Relaxed surfaces of InZrAgS4 (P4122)

Miller indices refer to the conventional cell with roughly a = 7.7 Å, c = 10.6 Å. A slab's termination, or an adsorbate's site, needn't be the most stable one. Unless it was free, the lattice is the bulk crystal's, which may come from another functional.

A (110) slab (8 Ag, 8 In, 32 S and 8 Zr atoms), relaxed in r2SCAN+rVV10:
56
Lattice="10.6257 0 0 0 10.8653 0 0 0 25.6607" pbc="T T F"
S 2.825 1.332 8.347
S 5.144 9.533 8.347
Ag 9.297 0 8.407
S 7.703 1.702 8.644
S 0.266 9.164 8.644
S 10.407 4.127 8.691
S 8.188 6.739 8.691
In 5.223 1.113 8.936
S 5.456 4.177 8.922
S 2.513 6.688 8.922
In 2.747 9.753 8.936
Zr 7.945 4.325 9.114
Zr 0.024 6.541 9.114
Ag 1.42 2.555 9.982
Ag 6.55 8.31 9.982
In 8.013 1.333 11.391
S 5.438 1.538 11.435
Zr 5.208 4.128 11.358
Zr 2.761 6.738 11.358
S 2.531 9.328 11.435
In 10.582 9.533 11.391
S 7.833 4.047 11.523
S 0.136 6.819 11.523
S 10.567 1.271 11.58
S 2.705 4.163 11.555
S 5.265 6.703 11.555
S 8.028 9.594 11.58
Ag 3.985 0 12.661
Ag 9.297 5.433 13
S 8.017 1.27 14.106
S 2.52 1.386 14.138
S 5.254 4.162 14.081
S 2.715 6.704 14.081
S 5.449 9.479 14.138
S 10.578 9.595 14.106
S 0.126 3.895 14.226
S 7.844 6.97 14.226
Zr 10.521 1.305 14.303
In 2.7 4.1 14.269
In 5.269 6.765 14.269
Zr 8.074 9.56 14.303
Ag 6.732 2.877 15.679
Ag 1.237 7.988 15.679
Zr 2.633 1.108 16.547
Zr 5.337 9.757 16.547
S 0.143 1.256 16.739
In 10.535 4.32 16.725
In 8.059 6.545 16.725
S 7.826 9.61 16.739
S 5.094 1.306 16.97
S 2.39 3.731 17.016
S 5.579 7.134 17.016
S 2.876 9.559 16.97
S 8.138 4.101 17.314
Ag 3.985 5.433 17.254
S 10.457 6.765 17.314

A (110) slab with CO added as an adsorbate (8 Ag, 1 C, 8 In, 1 O, 32 S and 8 Zr atoms), relaxed in r2SCAN+rVV10 with the first 28 atoms held:
58
Lattice="10.6257 0 0 0 10.8653 0 0 0 25.6607" pbc="T T F"
S 2.825 1.332 7.097
S 5.144 9.533 7.097
Ag 9.297 0 7.157
S 7.703 1.702 7.394
S 10.407 4.127 7.441
S 8.188 6.739 7.441
S 0.266 9.164 7.394
In 5.223 1.113 7.686
S 5.456 4.177 7.672
S 2.513 6.688 7.672
In 2.747 9.753 7.686
Zr 7.945 4.325 7.864
Zr 0.024 6.541 7.864
Ag 1.42 2.555 8.732
Ag 6.55 8.31 8.732
In 8.013 1.333 10.141
Zr 5.208 4.128 10.108
Zr 2.761 6.738 10.108
In 10.582 9.533 10.141
S 5.438 1.538 10.185
S 2.531 9.328 10.185
S 10.567 1.271 10.33
S 7.833 4.047 10.273
S 2.705 4.163 10.305
S 5.265 6.703 10.305
S 0.136 6.819 10.273
S 8.028 9.594 10.33
Ag 3.985 0 11.411
Ag 9.312 5.42 11.749
S 5.244 4.168 12.835
S 2.71 6.709 12.83
S 10.546 9.589 12.846
S 8.006 1.278 12.863
S 2.515 1.391 12.887
S 5.435 9.467 12.905
Zr 10.504 1.28 13.046
S 0.127 3.886 12.989
In 2.691 4.11 13.004
In 5.273 6.783 13.01
S 7.857 6.969 12.961
Zr 8.013 9.56 13.058
Ag 6.739 2.91 14.427
Ag 1.239 8.018 14.412
Zr 2.606 1.135 15.291
Zr 5.33 9.809 15.381
S 0.134 1.224 15.485
In 10.538 4.363 15.474
In 8.068 6.579 15.461
S 7.854 9.6 15.504
S 5.085 1.353 15.75
S 5.572 7.112 15.722
S 2.871 9.58 15.743
S 2.369 3.725 15.801
Ag 3.992 5.403 15.997
S 8.147 4.127 16.065
S 10.466 6.799 16.064
C 5.515 9.617 17.799
O 5.6 9.516 18.916

A (110) slab with CO added as an adsorbate (8 Ag, 1 C, 8 In, 1 O, 32 S and 8 Zr atoms), relaxed in r2SCAN+rVV10 with the first 28 atoms held:
58
Lattice="10.6257 0 0 0 10.8653 0 0 0 25.6607" pbc="T T F"
S 2.825 1.332 7.097
S 5.144 9.533 7.097
Ag 9.297 0 7.157
S 7.703 1.702 7.394
S 10.407 4.127 7.441
S 8.188 6.739 7.441
S 0.266 9.164 7.394
In 5.223 1.113 7.686
S 5.456 4.177 7.672
S 2.513 6.688 7.672
In 2.747 9.753 7.686
Zr 7.945 4.325 7.864
Zr 0.024 6.541 7.864
Ag 1.42 2.555 8.732
Ag 6.55 8.31 8.732
In 8.013 1.333 10.141
Zr 5.208 4.128 10.108
Zr 2.761 6.738 10.108
In 10.582 9.533 10.141
S 5.438 1.538 10.185
S 2.531 9.328 10.185
S 10.567 1.271 10.33
S 7.833 4.047 10.273
S 2.705 4.163 10.305
S 5.265 6.703 10.305
S 0.136 6.819 10.273
S 8.028 9.594 10.33
Ag 3.985 0 11.411
Ag 9.299 5.43 11.745
S 5.266 4.139 12.819
S 2.715 6.719 12.816
S 8.007 1.277 12.876
S 2.507 1.377 12.87
S 7.847 6.988 12.935
S 5.434 9.475 12.9
S 10.561 9.613 12.872
Zr 10.509 1.317 13.044
S 0.135 3.898 12.956
In 2.713 4.135 13.029
In 5.266 6.729 13.023
Zr 8.058 9.567 13.065
Ag 1.227 7.996 14.416
Ag 6.68 2.869 14.483
Zr 2.641 1.14 15.267
Zr 5.287 9.659 15.305
In 8.065 6.582 15.432
S 0.155 1.34 15.504
In 10.581 4.291 15.456
S 7.797 9.565 15.507
S 5.116 1.227 15.749
S 2.532 3.793 15.659
S 5.524 6.989 15.677
S 2.83 9.579 15.729
S 8.149 4.121 16.038
S 10.468 6.739 16.045
Ag 4.711 4.757 16.425
C 5.615 3.76 18.068
O 6.026 3.191 18.951

A (110) slab (8 Ag, 8 In, 32 S and 8 Zr atoms), relaxed in HSE06+D4 with the first 28 atoms held:
56
Lattice="10.6257 0 0 0 10.8653 0 0 0 25.6607" pbc="T T F"
S 2.825 1.332 7.097
S 5.144 9.533 7.097
Ag 9.297 0 7.157
S 7.703 1.702 7.394
S 10.407 4.127 7.441
S 8.188 6.739 7.441
S 0.266 9.164 7.394
In 5.223 1.113 7.686
S 5.456 4.177 7.672
S 2.513 6.688 7.672
In 2.747 9.753 7.686
Zr 7.945 4.325 7.864
Zr 0.024 6.541 7.864
Ag 1.42 2.555 8.732
Ag 6.55 8.31 8.732
In 8.013 1.333 10.141
Zr 5.208 4.128 10.108
Zr 2.761 6.738 10.108
In 10.582 9.533 10.141
S 5.438 1.538 10.185
S 2.531 9.328 10.185
S 10.567 1.271 10.33
S 7.833 4.047 10.273
S 2.705 4.163 10.305
S 5.265 6.703 10.305
S 0.136 6.819 10.273
S 8.028 9.594 10.33
Ag 3.985 0 11.411
Ag 9.297 5.433 11.744
S 8.027 1.256 12.818
S 2.5 1.398 12.847
S 5.243 4.174 12.804
S 2.726 6.691 12.804
S 5.469 9.467 12.847
S 10.568 9.609 12.818
S 0.139 3.886 12.946
S 7.831 6.979 12.946
Zr 10.519 1.308 13.024
In 2.701 4.101 12.981
In 5.269 6.764 12.981
Zr 8.076 9.557 13.024
Ag 6.743 2.862 14.367
Ag 1.226 8.003 14.367
Zr 2.628 1.1 15.24
Zr 5.341 9.765 15.24
S 0.159 1.223 15.438
In 10.55 4.355 15.416
In 8.044 6.51 15.416
S 7.81 9.643 15.438
S 5.076 1.302 15.655
S 2.384 3.729 15.701
S 5.585 7.137 15.701
S 2.894 9.563 15.655
S 8.168 4.089 15.997
Ag 3.985 5.433 16.025
S 10.427 6.777 15.997

A (110) slab with CO added as an adsorbate (8 Ag, 1 C, 8 In, 1 O, 32 S and 8 Zr atoms), relaxed in HSE06+D4 with the first 28 atoms held:
58
Lattice="10.6257 0 0 0 10.8653 0 0 0 25.6607" pbc="T T F"
S 2.825 1.332 7.097
S 5.144 9.533 7.097
Ag 9.297 0 7.157
S 7.703 1.702 7.394
S 10.407 4.127 7.441
S 8.188 6.739 7.441
S 0.266 9.164 7.394
In 5.223 1.113 7.686
S 5.456 4.177 7.672
S 2.513 6.688 7.672
In 2.747 9.753 7.686
Zr 7.945 4.325 7.864
Zr 0.024 6.541 7.864
Ag 1.42 2.555 8.732
Ag 6.55 8.31 8.732
In 8.013 1.333 10.141
Zr 5.208 4.128 10.108
Zr 2.761 6.738 10.108
In 10.582 9.533 10.141
S 5.438 1.538 10.185
S 2.531 9.328 10.185
S 10.567 1.271 10.33
S 7.833 4.047 10.273
S 2.705 4.163 10.305
S 5.265 6.703 10.305
S 0.136 6.819 10.273
S 8.028 9.594 10.33
Ag 3.985 0 11.411
Ag 9.309 5.424 11.739
S 8.015 1.262 12.825
S 2.495 1.401 12.847
S 5.233 4.181 12.806
S 2.717 6.696 12.801
S 10.54 9.602 12.812
S 7.841 6.976 12.935
S 5.455 9.453 12.861
Zr 10.503 1.285 13.016
S 0.136 3.877 12.953
In 2.691 4.11 12.968
In 5.268 6.783 12.971
Zr 8.022 9.553 13.028
Ag 6.75 2.894 14.364
Ag 1.226 8.019 14.355
Zr 2.603 1.129 15.235
Zr 5.333 9.817 15.312
S 0.15 1.205 15.436
In 10.546 4.382 15.412
In 8.046 6.536 15.406
S 7.835 9.635 15.451
S 5.066 1.345 15.69
S 2.365 3.731 15.72
S 5.577 7.122 15.664
S 2.886 9.587 15.672
S 8.169 4.109 16.004
Ag 3.982 5.422 16.004
S 10.431 6.797 15.997
C 5.511 9.604 17.741
O 5.59 9.495 18.851
